Relaxed structures from a DFT study of an adlayer of C6H6 on Mo(111)

They can include metastable forms and reference structures, such as a clean host or a free molecule. Learned potentials proposed many of the starting structures, and made any amorphous part.

A slab (C6H6Mo108), relaxed in rev-vdW-DF2 with the first 54 atoms held:
120
Lattice="13.3588 0 0 -6.6794 11.5691 0 0 0 27.5" pbc="T T F"
Mo 0 2.571 6
Mo 4.453 2.571 6
Mo 8.906 2.571 6
Mo -2.226 6.427 6
Mo 2.227 6.427 6
Mo 6.679 6.427 6
Mo -4.453 10.284 6
Mo 0 10.284 6
Mo 4.453 10.284 6
Mo 2.227 1.286 6.909
Mo 6.679 1.286 6.909
Mo 11.132 1.286 6.909
Mo 0 5.142 6.909
Mo 4.453 5.142 6.909
Mo 8.906 5.142 6.909
Mo -2.226 8.998 6.909
Mo 2.226 8.998 6.909
Mo 6.679 8.998 6.909
Mo 0 0 7.818
Mo 4.453 0 7.818
Mo 8.906 0 7.818
Mo -2.227 3.856 7.818
Mo 2.226 3.856 7.818
Mo 6.679 3.856 7.818
Mo -4.453 7.713 7.818
Mo 0 7.713 7.818
Mo 4.453 7.713 7.818
Mo 0 2.571 8.727
Mo 4.453 2.571 8.727
Mo 8.906 2.571 8.727
Mo -2.226 6.427 8.727
Mo 2.227 6.427 8.727
Mo 6.679 6.427 8.727
Mo -4.453 10.284 8.727
Mo 0 10.284 8.727
Mo 4.453 10.284 8.727
Mo 2.227 1.286 9.636
Mo 6.679 1.286 9.636
Mo 11.132 1.286 9.636
Mo 0 5.142 9.636
Mo 4.453 5.142 9.636
Mo 8.906 5.142 9.636
Mo -2.226 8.998 9.636
Mo 2.226 8.998 9.636
Mo 6.679 8.998 9.636
Mo 0 0 10.545
Mo 4.453 0 10.545
Mo 8.906 0 10.545
Mo -2.227 3.856 10.545
Mo 2.226 3.856 10.545
Mo 6.679 3.856 10.545
Mo -4.453 7.713 10.545
Mo 0 7.713 10.545
Mo 4.453 7.713 10.545
Mo 0 2.571 11.45
Mo 4.454 2.567 11.463
Mo 8.906 2.567 11.462
Mo -2.223 6.429 11.462
Mo 2.224 6.43 11.463
Mo 6.679 6.428 11.461
Mo -4.449 10.285 11.463
Mo 0.002 10.283 11.465
Mo 4.449 10.284 11.463
Mo 2.229 1.284 12.406
Mo 6.681 1.279 12.395
Mo 11.133 1.283 12.407
Mo 0.002 5.143 12.407
Mo 4.452 5.141 12.396
Mo 8.908 5.141 12.395
Mo -2.22 9 12.395
Mo 2.223 9 12.396
Mo 6.68 8.999 12.396
Mo 4.437 0.009 13.305
Mo 8.924 0.01 13.305
Mo -2.225 3.855 13.267
Mo 2.228 3.857 13.267
Mo 6.681 3.853 13.291
Mo -4.449 7.713 13.291
Mo 0 7.692 13.305
Mo 4.453 7.713 13.293
Mo -6.679 11.568 13.267
Mo 0.001 2.57 14.167
Mo 4.446 2.575 14.264
Mo 8.912 2.575 14.268
Mo -2.227 6.42 14.269
Mo 2.229 6.419 14.264
Mo 6.683 6.425 14.259
Mo -4.459 10.287 14.264
Mo 0.001 10.283 14.284
Mo 4.462 10.286 14.264
Mo 6.681 1.289 15.017
Mo 4.469 5.148 15.017
Mo 8.893 5.149 15.015
Mo -2.229 8.995 15.017
Mo 2.231 8.996 15.017
Mo 6.682 8.981 15.017
Mo 2.207 1.297 15.114
Mo 11.154 1.298 15.115
Mo 0 5.116 15.116
Mo 6.682 3.844 15.741
Mo -4.441 7.716 15.741
Mo 4.444 7.718 15.741
Mo 2.239 3.865 15.763
Mo 11.122 3.861 15.762
Mo 0.002 7.753 15.753
Mo -2.189 11.547 15.753
Mo 2.192 11.547 15.753
Mo 6.679 11.554 15.763
C -0.717 1.305 17.544
C 0.73 1.307 17.545
C -1.452 2.572 17.541
C 1.46 2.575 17.545
C -0.729 3.827 17.54
C 0.736 3.828 17.543
H 1.221 0.483 18.081
H 12.152 0.482 18.082
H 2.418 2.563 18.082
H 10.951 2.558 18.082
H -1.197 4.661 18.082
H 1.202 4.663 18.082

A slab (C6H6Mo108), relaxed in rev-vdW-DF2 with the first 54 atoms held:
120
Lattice="13.3588 0 0 -6.6794 11.5691 0 0 0 27.5" pbc="T T F"
Mo 0 2.571 6
Mo 4.453 2.571 6
Mo 8.906 2.571 6
Mo -2.226 6.427 6
Mo 2.227 6.427 6
Mo 6.679 6.427 6
Mo -4.453 10.284 6
Mo 0 10.284 6
Mo 4.453 10.284 6
Mo 2.227 1.286 6.909
Mo 6.679 1.286 6.909
Mo 11.132 1.286 6.909
Mo 0 5.142 6.909
Mo 4.453 5.142 6.909
Mo 8.906 5.142 6.909
Mo -2.226 8.998 6.909
Mo 2.226 8.998 6.909
Mo 6.679 8.998 6.909
Mo 0 0 7.818
Mo 4.453 0 7.818
Mo 8.906 0 7.818
Mo -2.227 3.856 7.818
Mo 2.226 3.856 7.818
Mo 6.679 3.856 7.818
Mo -4.453 7.713 7.818
Mo 0 7.713 7.818
Mo 4.453 7.713 7.818
Mo 0 2.571 8.727
Mo 4.453 2.571 8.727
Mo 8.906 2.571 8.727
Mo -2.226 6.427 8.727
Mo 2.227 6.427 8.727
Mo 6.679 6.427 8.727
Mo -4.453 10.284 8.727
Mo 0 10.284 8.727
Mo 4.453 10.284 8.727
Mo 2.227 1.286 9.636
Mo 6.679 1.286 9.636
Mo 11.132 1.286 9.636
Mo 0 5.142 9.636
Mo 4.453 5.142 9.636
Mo 8.906 5.142 9.636
Mo -2.226 8.998 9.636
Mo 2.226 8.998 9.636
Mo 6.679 8.998 9.636
Mo 0 0 10.545
Mo 4.453 0 10.545
Mo 8.906 0 10.545
Mo -2.227 3.856 10.545
Mo 2.226 3.856 10.545
Mo 6.679 3.856 10.545
Mo -4.453 7.713 10.545
Mo 0 7.713 10.545
Mo 4.453 7.713 10.545
Mo 0 2.568 11.472
Mo 4.45 2.57 11.459
Mo 8.909 2.569 11.459
Mo -2.226 6.426 11.461
Mo 2.227 6.427 11.461
Mo 6.679 6.431 11.459
Mo -4.456 10.286 11.472
Mo 0.001 10.284 11.461
Mo 4.455 10.285 11.472
Mo 2.224 1.283 12.412
Mo 6.68 1.282 12.389
Mo 11.136 1.283 12.413
Mo 0.002 5.141 12.4
Mo 4.452 5.143 12.39
Mo 8.909 5.143 12.389
Mo -2.226 8.998 12.4
Mo 2.228 8.997 12.4
Mo 6.68 9.002 12.412
Mo 0 0 13.32
Mo 4.448 0.004 13.286
Mo 8.912 0.003 13.286
Mo 2.228 3.849 13.286
Mo 11.133 3.85 13.286
Mo 6.681 3.855 13.29
Mo 0 7.713 13.285
Mo 4.46 7.715 13.286
Mo 8.9 7.716 13.286
Mo 0.002 2.539 14.262
Mo 4.471 2.58 14.26
Mo 8.89 2.58 14.264
Mo -2.21 6.435 14.287
Mo 2.215 6.434 14.289
Mo 6.681 6.408 14.26
Mo -4.48 10.299 14.261
Mo 0 10.266 14.287
Mo 4.481 10.299 14.262
Mo 2.242 1.294 15.045
Mo 6.68 1.297 15.013
Mo 11.118 1.293 15.043
Mo 0.001 5.129 15.018
Mo 4.466 5.134 15.012
Mo 8.896 5.136 15.013
Mo -2.235 9.003 15.018
Mo 2.238 9.005 15.018
Mo 6.682 8.98 15.045
Mo -2.243 3.896 15.725
Mo 2.245 3.896 15.726
Mo -4.428 7.676 15.726
Mo 0.003 7.711 15.744
Mo 4.428 7.677 15.726
Mo -2.182 11.565 15.726
Mo 2.183 11.564 15.725
Mo 6.681 3.855 15.752
Mo 0.001 0 16.035
C 1.272 0.627 17.941
C 12.179 0.791 17.937
C 0.093 1.415 17.939
H 0.164 2.503 17.913
H -4.596 10.176 17.92
C 6.583 10.155 17.941
H 4.429 10.462 17.912
C -5.503 10.782 17.943
C 5.407 10.945 17.938
H 2.252 1.11 17.983
H 11.271 1.398 17.976
H 6.512 9.065 17.983

A slab (C6H6Mo108), relaxed in rev-vdW-DF2 with the first 54 atoms held:
120
Lattice="13.3588 0 0 -6.6794 11.5691 0 0 0 27.5" pbc="T T F"
Mo 0 2.571 6
Mo 4.453 2.571 6
Mo 8.906 2.571 6
Mo -2.226 6.427 6
Mo 2.227 6.427 6
Mo 6.679 6.427 6
Mo -4.453 10.284 6
Mo 0 10.284 6
Mo 4.453 10.284 6
Mo 2.227 1.286 6.909
Mo 6.679 1.286 6.909
Mo 11.132 1.286 6.909
Mo 0 5.142 6.909
Mo 4.453 5.142 6.909
Mo 8.906 5.142 6.909
Mo -2.226 8.998 6.909
Mo 2.226 8.998 6.909
Mo 6.679 8.998 6.909
Mo 0 0 7.818
Mo 4.453 0 7.818
Mo 8.906 0 7.818
Mo -2.227 3.856 7.818
Mo 2.226 3.856 7.818
Mo 6.679 3.856 7.818
Mo -4.453 7.713 7.818
Mo 0 7.713 7.818
Mo 4.453 7.713 7.818
Mo 0 2.571 8.727
Mo 4.453 2.571 8.727
Mo 8.906 2.571 8.727
Mo -2.226 6.427 8.727
Mo 2.227 6.427 8.727
Mo 6.679 6.427 8.727
Mo -4.453 10.284 8.727
Mo 0 10.284 8.727
Mo 4.453 10.284 8.727
Mo 2.227 1.286 9.636
Mo 6.679 1.286 9.636
Mo 11.132 1.286 9.636
Mo 0 5.142 9.636
Mo 4.453 5.142 9.636
Mo 8.906 5.142 9.636
Mo -2.226 8.998 9.636
Mo 2.226 8.998 9.636
Mo 6.679 8.998 9.636
Mo 0 0 10.545
Mo 4.453 0 10.545
Mo 8.906 0 10.545
Mo -2.227 3.856 10.545
Mo 2.226 3.856 10.545
Mo 6.679 3.856 10.545
Mo -4.453 7.713 10.545
Mo 0 7.713 10.545
Mo 4.453 7.713 10.545
Mo 0.002 2.571 11.458
Mo 4.45 2.572 11.465
Mo 8.904 2.572 11.463
Mo -2.226 6.424 11.464
Mo 2.228 6.424 11.467
Mo 6.677 6.427 11.468
Mo -4.455 10.284 11.463
Mo 0.005 10.286 11.462
Mo 4.454 10.28 11.463
Mo 2.223 1.288 12.392
Mo 6.683 1.293 12.4
Mo 11.133 1.283 12.391
Mo 0.002 5.136 12.393
Mo 4.462 5.146 12.379
Mo 8.903 5.14 12.393
Mo -2.224 8.998 12.395
Mo 2.236 8.995 12.399
Mo 6.679 8.995 12.393
Mo -2.229 3.859 13.286
Mo 2.245 3.866 13.3
Mo 6.651 3.876 13.29
Mo -4.451 7.713 13.289
Mo 0.003 7.716 13.291
Mo 4.459 7.681 13.295
Mo -6.676 11.565 13.286
Mo -2.221 11.566 13.291
Mo 2.223 11.566 13.287
Mo 4.459 2.573 14.228
Mo 2.233 6.427 14.239
Mo 6.692 6.431 14.238
Mo -0.012 2.562 14.26
Mo 8.9 2.578 14.267
Mo -2.218 6.423 14.279
Mo -4.445 10.291 14.275
Mo 0.005 10.284 14.276
Mo 4.457 10.277 14.268
Mo 2.232 1.3 15.023
Mo 6.676 1.306 15.025
Mo 11.123 1.278 15.007
Mo 0.012 5.135 15.022
Mo 8.902 5.146 15.024
Mo -2.229 8.993 15.021
Mo 2.246 8.983 15.022
Mo 6.684 8.992 15.021
Mo 4.423 5.127 15.148
Mo -0.002 0.012 15.736
Mo 8.907 -0.001 15.736
Mo -2.215 3.844 15.738
Mo -4.439 7.724 15.741
Mo -0.002 7.72 15.735
Mo -2.219 11.555 15.736
Mo 2.118 3.794 15.801
Mo 6.768 3.872 15.838
Mo 4.51 7.776 15.833
C 3.838 4.749 17.29
C 5.072 4.014 17.511
C 3.901 6.193 17.469
H 4.976 2.932 17.636
H 2.936 6.699 17.599
H 2.902 4.254 17.698
C 6.253 4.674 18.007
C 5.093 6.829 17.982
C 6.252 6.069 18.214
H 5.028 7.832 18.419
H 7.056 4.076 18.455
H 7.137 6.549 18.64

A slab (C6H6Mo108), relaxed in rev-vdW-DF2 with the first 54 atoms held:
120
Lattice="13.3588 0 0 -6.6794 11.5691 0 0 0 27.5" pbc="T T F"
Mo 0 2.571 6
Mo 4.453 2.571 6
Mo 8.906 2.571 6
Mo -2.226 6.427 6
Mo 2.227 6.427 6
Mo 6.679 6.427 6
Mo -4.453 10.284 6
Mo 0 10.284 6
Mo 4.453 10.284 6
Mo 2.227 1.286 6.909
Mo 6.679 1.286 6.909
Mo 11.132 1.286 6.909
Mo 0 5.142 6.909
Mo 4.453 5.142 6.909
Mo 8.906 5.142 6.909
Mo -2.226 8.998 6.909
Mo 2.226 8.998 6.909
Mo 6.679 8.998 6.909
Mo 0 0 7.818
Mo 4.453 0 7.818
Mo 8.906 0 7.818
Mo -2.227 3.856 7.818
Mo 2.226 3.856 7.818
Mo 6.679 3.856 7.818
Mo -4.453 7.713 7.818
Mo 0 7.713 7.818
Mo 4.453 7.713 7.818
Mo 0 2.571 8.727
Mo 4.453 2.571 8.727
Mo 8.906 2.571 8.727
Mo -2.226 6.427 8.727
Mo 2.227 6.427 8.727
Mo 6.679 6.427 8.727
Mo -4.453 10.284 8.727
Mo 0 10.284 8.727
Mo 4.453 10.284 8.727
Mo 2.227 1.286 9.636
Mo 6.679 1.286 9.636
Mo 11.132 1.286 9.636
Mo 0 5.142 9.636
Mo 4.453 5.142 9.636
Mo 8.906 5.142 9.636
Mo -2.226 8.998 9.636
Mo 2.226 8.998 9.636
Mo 6.679 8.998 9.636
Mo 0 0 10.545
Mo 4.453 0 10.545
Mo 8.906 0 10.545
Mo -2.227 3.856 10.545
Mo 2.226 3.856 10.545
Mo 6.679 3.856 10.545
Mo -4.453 7.713 10.545
Mo 0 7.713 10.545
Mo 4.453 7.713 10.545
Mo 0.001 2.567 11.463
Mo 4.453 2.567 11.462
Mo 8.906 2.571 11.45
Mo -2.229 6.43 11.463
Mo 2.225 6.428 11.461
Mo 6.682 6.429 11.462
Mo -4.452 10.282 11.465
Mo -0.004 10.284 11.463
Mo 4.457 10.285 11.462
Mo 2.228 1.279 12.395
Mo 6.679 1.283 12.407
Mo 11.134 1.284 12.406
Mo -0.001 5.141 12.396
Mo 4.454 5.14 12.394
Mo 8.907 5.142 12.407
Mo -2.23 9 12.396
Mo 2.227 8.998 12.395
Mo 6.686 9 12.395
Mo 4.47 0.009 13.305
Mo 13.342 0.009 13.305
Mo -2.226 3.856 13.268
Mo 2.227 3.852 13.291
Mo 6.68 3.855 13.266
Mo -0.001 7.713 13.293
Mo 4.456 7.713 13.29
Mo 8.906 7.692 13.305
Mo 2.227 11.567 13.267
Mo 8.906 2.57 14.167
Mo -0.008 2.574 14.264
Mo 4.458 2.574 14.268
Mo -2.226 6.418 14.264
Mo 2.228 6.425 14.26
Mo 6.678 6.42 14.268
Mo -4.453 10.282 14.284
Mo 0.007 10.285 14.264
Mo 4.446 10.287 14.264
Mo 2.227 1.288 15.016
Mo 0.015 5.147 15.017
Mo 4.438 5.149 15.014
Mo -2.224 8.995 15.017
Mo 2.228 8.98 15.016
Mo 6.676 8.994 15.016
Mo 6.701 1.297 15.115
Mo 11.111 1.296 15.114
Mo 8.904 5.115 15.115
Mo 2.228 3.843 15.741
Mo -0.011 7.717 15.74
Mo 4.463 7.715 15.741
Mo -2.217 3.863 15.763
Mo 6.665 3.862 15.76
Mo -4.452 7.752 15.753
Mo -6.643 11.546 15.753
Mo -2.262 11.546 15.752
Mo 2.225 11.553 15.762
C 8.183 1.302 17.536
C 9.631 1.306 17.54
C 7.446 2.568 17.534
C 10.359 2.576 17.541
C 8.167 3.824 17.536
C 9.632 3.828 17.538
H 7.696 0.479 18.077
H 10.121 0.486 18.081
H 6.491 2.552 18.077
H 11.315 2.567 18.082
H 7.698 4.655 18.08
H 10.096 4.664 18.078

A slab (C6H6Mo108), relaxed in rev-vdW-DF2 with the first 54 atoms held:
120
Lattice="13.3588 0 0 -6.6794 11.5691 0 0 0 27.5" pbc="T T F"
Mo 0 2.571 6
Mo 4.453 2.571 6
Mo 8.906 2.571 6
Mo -2.226 6.427 6
Mo 2.227 6.427 6
Mo 6.679 6.427 6
Mo -4.453 10.284 6
Mo 0 10.284 6
Mo 4.453 10.284 6
Mo 2.227 1.286 6.909
Mo 6.679 1.286 6.909
Mo 11.132 1.286 6.909
Mo 0 5.142 6.909
Mo 4.453 5.142 6.909
Mo 8.906 5.142 6.909
Mo -2.226 8.998 6.909
Mo 2.226 8.998 6.909
Mo 6.679 8.998 6.909
Mo 0 0 7.818
Mo 4.453 0 7.818
Mo 8.906 0 7.818
Mo -2.227 3.856 7.818
Mo 2.226 3.856 7.818
Mo 6.679 3.856 7.818
Mo -4.453 7.713 7.818
Mo 0 7.713 7.818
Mo 4.453 7.713 7.818
Mo 0 2.571 8.727
Mo 4.453 2.571 8.727
Mo 8.906 2.571 8.727
Mo -2.226 6.427 8.727
Mo 2.227 6.427 8.727
Mo 6.679 6.427 8.727
Mo -4.453 10.284 8.727
Mo 0 10.284 8.727
Mo 4.453 10.284 8.727
Mo 2.227 1.286 9.636
Mo 6.679 1.286 9.636
Mo 11.132 1.286 9.636
Mo 0 5.142 9.636
Mo 4.453 5.142 9.636
Mo 8.906 5.142 9.636
Mo -2.226 8.998 9.636
Mo 2.226 8.998 9.636
Mo 6.679 8.998 9.636
Mo 0 0 10.545
Mo 4.453 0 10.545
Mo 8.906 0 10.545
Mo -2.227 3.856 10.545
Mo 2.226 3.856 10.545
Mo 6.679 3.856 10.545
Mo -4.453 7.713 10.545
Mo 0 7.713 10.545
Mo 4.453 7.713 10.545
Mo -0.001 2.567 11.463
Mo 4.452 2.573 11.459
Mo 8.911 2.573 11.464
Mo -2.229 6.43 11.466
Mo 2.229 6.429 11.461
Mo 6.677 6.428 11.468
Mo -4.454 10.287 11.469
Mo 0 10.279 11.465
Mo 4.459 10.281 11.466
Mo 2.226 1.285 12.393
Mo 6.684 1.285 12.393
Mo 11.141 1.283 12.399
Mo -0.003 5.141 12.393
Mo 4.45 5.145 12.393
Mo 8.911 5.147 12.4
Mo -2.227 8.994 12.402
Mo 2.232 8.991 12.396
Mo 6.687 9 12.37
Mo 4.46 0.002 13.289
Mo 6.682 3.85 13.289
Mo 2.227 3.854 13.284
Mo 11.128 3.855 13.291
Mo -0.005 7.716 13.29
Mo 4.473 7.725 13.303
Mo 8.869 7.734 13.283
Mo 6.686 11.543 13.302
Mo 2.234 11.567 13.293
Mo 6.704 6.422 14.222
Mo -4.432 10.263 14.226
Mo 0.008 2.571 14.277
Mo 4.457 2.577 14.268
Mo 8.91 2.565 14.279
Mo -2.257 6.446 14.276
Mo 2.216 6.414 14.268
Mo 0.014 10.283 14.277
Mo 4.458 10.278 14.261
Mo 2.228 1.273 15.014
Mo 6.685 1.28 15.021
Mo 11.149 1.271 15.027
Mo -0.011 5.139 15.006
Mo 8.902 5.146 15.032
Mo 4.461 5.155 15.019
Mo -2.219 9.004 15.034
Mo 2.237 8.986 15.024
Mo 6.646 8.985 15.151
Mo 4.474 0.031 15.737
Mo 6.673 3.825 15.737
Mo -2.218 3.855 15.739
Mo 2.226 3.86 15.736
Mo 0.011 7.696 15.741
Mo 2.24 11.565 15.739
Mo 0.023 0.032 15.785
Mo 4.365 7.668 15.793
Mo -4.368 7.674 15.871
C 6.165 8.422 17.295
C 6.625 9.826 17.436
H 6.77 6.364 17.733
C 7.132 7.39 17.654
H 5.131 8.252 17.717
H 5.841 10.557 17.722
C -5.391 10.081 17.848
C -4.455 9.048 18.041
C 8.435 7.691 18.077
H -5.092 11.111 18.071
H -3.459 9.286 18.414
H 9.066 6.899 18.493

A slab (C12H12Mo108), relaxed in rev-vdW-DF2 with the first 54 atoms held:
132
Lattice="13.3588 0 0 -6.6794 11.5691 0 0 0 27.5" pbc="T T F"
Mo 0 2.571 6
Mo 4.453 2.571 6
Mo 8.906 2.571 6
Mo -2.226 6.427 6
Mo 2.227 6.427 6
Mo 6.679 6.427 6
Mo -4.453 10.284 6
Mo 0 10.284 6
Mo 4.453 10.284 6
Mo 2.227 1.286 6.909
Mo 6.679 1.286 6.909
Mo 11.132 1.286 6.909
Mo 0 5.142 6.909
Mo 4.453 5.142 6.909
Mo 8.906 5.142 6.909
Mo -2.226 8.998 6.909
Mo 2.226 8.998 6.909
Mo 6.679 8.998 6.909
Mo 0 0 7.818
Mo 4.453 0 7.818
Mo 8.906 0 7.818
Mo -2.227 3.856 7.818
Mo 2.226 3.856 7.818
Mo 6.679 3.856 7.818
Mo -4.453 7.713 7.818
Mo 0 7.713 7.818
Mo 4.453 7.713 7.818
Mo 0 2.571 8.727
Mo 4.453 2.571 8.727
Mo 8.906 2.571 8.727
Mo -2.226 6.427 8.727
Mo 2.227 6.427 8.727
Mo 6.679 6.427 8.727
Mo -4.453 10.284 8.727
Mo 0 10.284 8.727
Mo 4.453 10.284 8.727
Mo 2.227 1.286 9.636
Mo 6.679 1.286 9.636
Mo 11.132 1.286 9.636
Mo 0 5.142 9.636
Mo 4.453 5.142 9.636
Mo 8.906 5.142 9.636
Mo -2.226 8.998 9.636
Mo 2.226 8.998 9.636
Mo 6.679 8.998 9.636
Mo 0 0 10.545
Mo 4.453 0 10.545
Mo 8.906 0 10.545
Mo -2.227 3.856 10.545
Mo 2.226 3.856 10.545
Mo 6.679 3.856 10.545
Mo -4.453 7.713 10.545
Mo 0 7.713 10.545
Mo 4.453 7.713 10.545
Mo -0.001 2.571 11.451
Mo 4.455 2.569 11.463
Mo 8.905 2.57 11.463
Mo -2.226 6.429 11.463
Mo 2.226 6.431 11.462
Mo 6.679 6.427 11.465
Mo -4.45 10.283 11.463
Mo 0 10.284 11.459
Mo 4.449 10.282 11.463
Mo 2.23 1.284 12.396
Mo 6.682 1.282 12.4
Mo 11.132 1.283 12.397
Mo 0.002 5.143 12.397
Mo 4.457 5.143 12.387
Mo 8.905 5.142 12.388
Mo -2.222 8.998 12.4
Mo 2.226 8.999 12.401
Mo 6.681 8.993 12.387
Mo 4.437 0.009 13.282
Mo 8.923 0.011 13.284
Mo 6.679 3.831 13.308
Mo -2.228 3.857 13.273
Mo 2.23 3.86 13.272
Mo -4.431 7.726 13.308
Mo -0.001 7.692 13.283
Mo 4.432 7.725 13.309
Mo 6.679 11.564 13.272
Mo 0.001 2.57 14.151
Mo 4.443 2.57 14.239
Mo 8.914 2.568 14.238
Mo -2.221 6.422 14.238
Mo 2.222 6.421 14.236
Mo 6.682 6.426 14.247
Mo -4.456 10.293 14.24
Mo 0.001 10.283 14.169
Mo 4.456 10.291 14.236
Mo 4.474 5.151 15.01
Mo 8.887 5.153 15.008
Mo 6.682 8.975 15.009
Mo 2.188 1.308 15.112
Mo 6.679 1.262 15.112
Mo 11.171 1.309 15.118
Mo -0.001 5.098 15.117
Mo -2.205 9.011 15.113
Mo 2.204 9.012 15.112
Mo 4.452 0.001 15.772
Mo 8.909 0.003 15.776
Mo 2.252 3.873 15.761
Mo 6.679 3.878 15.753
Mo 11.106 3.872 15.759
Mo -0.001 7.709 15.775
Mo 4.47 7.703 15.753
Mo 8.887 7.702 15.753
Mo 6.679 11.538 15.761
C -0.728 1.306 17.512
C 0.724 1.306 17.516
C -1.461 2.576 17.51
C 1.457 2.575 17.516
C -0.734 3.835 17.511
C 0.733 3.833 17.514
C -0.727 9.02 17.546
C 0.721 9.015 17.548
C -1.457 10.292 17.542
C 1.458 10.282 17.548
C -0.728 11.545 17.542
C 0.739 11.539 17.548
H 1.206 0.492 18.075
H 12.148 0.495 18.075
H 5.49 0.81 18.088
H 7.884 0.802 18.093
H 2.403 2.563 18.075
H 10.955 2.565 18.075
H -1.195 4.656 18.076
H 1.194 4.656 18.076
H -1.22 8.204 18.092
H 1.207 8.194 18.093
H -2.409 10.281 18.09
H 2.414 10.265 18.09

A slab (C12H12Mo108), relaxed in rev-vdW-DF2 with the first 54 atoms held:
132
Lattice="13.3588 0 0 -6.6794 11.5691 0 0 0 27.5" pbc="T T F"
Mo 0 2.571 6
Mo 4.453 2.571 6
Mo 8.906 2.571 6
Mo -2.226 6.427 6
Mo 2.227 6.427 6
Mo 6.679 6.427 6
Mo -4.453 10.284 6
Mo 0 10.284 6
Mo 4.453 10.284 6
Mo 2.227 1.286 6.909
Mo 6.679 1.286 6.909
Mo 11.132 1.286 6.909
Mo 0 5.142 6.909
Mo 4.453 5.142 6.909
Mo 8.906 5.142 6.909
Mo -2.226 8.998 6.909
Mo 2.226 8.998 6.909
Mo 6.679 8.998 6.909
Mo 0 0 7.818
Mo 4.453 0 7.818
Mo 8.906 0 7.818
Mo -2.227 3.856 7.818
Mo 2.226 3.856 7.818
Mo 6.679 3.856 7.818
Mo -4.453 7.713 7.818
Mo 0 7.713 7.818
Mo 4.453 7.713 7.818
Mo 0 2.571 8.727
Mo 4.453 2.571 8.727
Mo 8.906 2.571 8.727
Mo -2.226 6.427 8.727
Mo 2.227 6.427 8.727
Mo 6.679 6.427 8.727
Mo -4.453 10.284 8.727
Mo 0 10.284 8.727
Mo 4.453 10.284 8.727
Mo 2.227 1.286 9.636
Mo 6.679 1.286 9.636
Mo 11.132 1.286 9.636
Mo 0 5.142 9.636
Mo 4.453 5.142 9.636
Mo 8.906 5.142 9.636
Mo -2.226 8.998 9.636
Mo 2.226 8.998 9.636
Mo 6.679 8.998 9.636
Mo 0 0 10.545
Mo 4.453 0 10.545
Mo 8.906 0 10.545
Mo -2.227 3.856 10.545
Mo 2.226 3.856 10.545
Mo 6.679 3.856 10.545
Mo -4.453 7.713 10.545
Mo 0 7.713 10.545
Mo 4.453 7.713 10.545
Mo 0 2.572 11.457
Mo 4.454 2.575 11.467
Mo 8.9 2.576 11.464
Mo -2.23 6.427 11.462
Mo 2.232 6.426 11.469
Mo 6.677 6.426 11.476
Mo -4.455 10.281 11.462
Mo 0.005 10.287 11.45
Mo 4.455 10.276 11.465
Mo 2.225 1.288 12.383
Mo 6.684 1.293 12.402
Mo 11.131 1.283 12.381
Mo 0.002 5.138 12.384
Mo 4.469 5.148 12.377
Mo 8.902 5.143 12.382
Mo -2.223 8.997 12.397
Mo 2.237 8.995 12.402
Mo 6.68 8.991 12.381
Mo 8.904 0 13.265
Mo 2.248 3.868 13.303
Mo 6.653 3.856 13.312
Mo 11.126 3.86 13.292
Mo -4.432 7.725 13.311
Mo 0.002 7.715 13.271
Mo 4.441 7.693 13.314
Mo -2.221 11.566 13.269
Mo 6.682 11.561 13.291
Mo -0.009 2.562 14.222
Mo 4.459 2.568 14.209
Mo 8.894 2.571 14.241
Mo -2.21 6.426 14.244
Mo 2.228 6.432 14.213
Mo 6.688 6.428 14.229
Mo -4.442 10.296 14.246
Mo 0.005 10.285 14.155
Mo 4.45 10.274 14.243
Mo 2.212 1.302 15.012
Mo 11.143 1.287 14.998
Mo 0.007 5.116 15.013
Mo 8.909 5.151 15.015
Mo 6.689 8.996 15.013
Mo 6.68 1.273 15.125
Mo 4.419 5.122 15.14
Mo -2.203 9.008 15.118
Mo 2.22 9.004 15.12
Mo 13.356 0.003 15.741
Mo 11.131 3.851 15.74
Mo 8.918 0.008 15.755
Mo 2.117 3.795 15.8
Mo 0 7.702 15.756
Mo 8.888 7.705 15.755
Mo -2.235 11.568 15.754
Mo 6.78 3.904 15.858
Mo 4.547 7.768 15.854
C 3.816 4.754 17.276
C 5.063 4.034 17.481
C 3.856 6.197 17.467
C -0.717 9.023 17.528
C 0.734 9.02 17.532
C -1.451 10.291 17.526
C 1.464 10.291 17.529
C 0.739 11.548 17.528
C -0.728 11.551 17.526
H 4.971 2.95 17.603
H 2.882 6.683 17.593
H 2.891 4.241 17.694
C 6.231 4.704 18.007
C 5.037 6.844 17.996
H 5.491 0.792 18.11
H 7.885 0.802 18.085
H -1.205 8.205 18.075
H 1.208 8.214 18.109
H -2.401 10.278 18.076
H 2.413 10.284 18.084
C 6.204 6.094 18.232
H 7.034 4.115 18.47
H 4.956 7.838 18.455
H 7.076 6.582 18.675
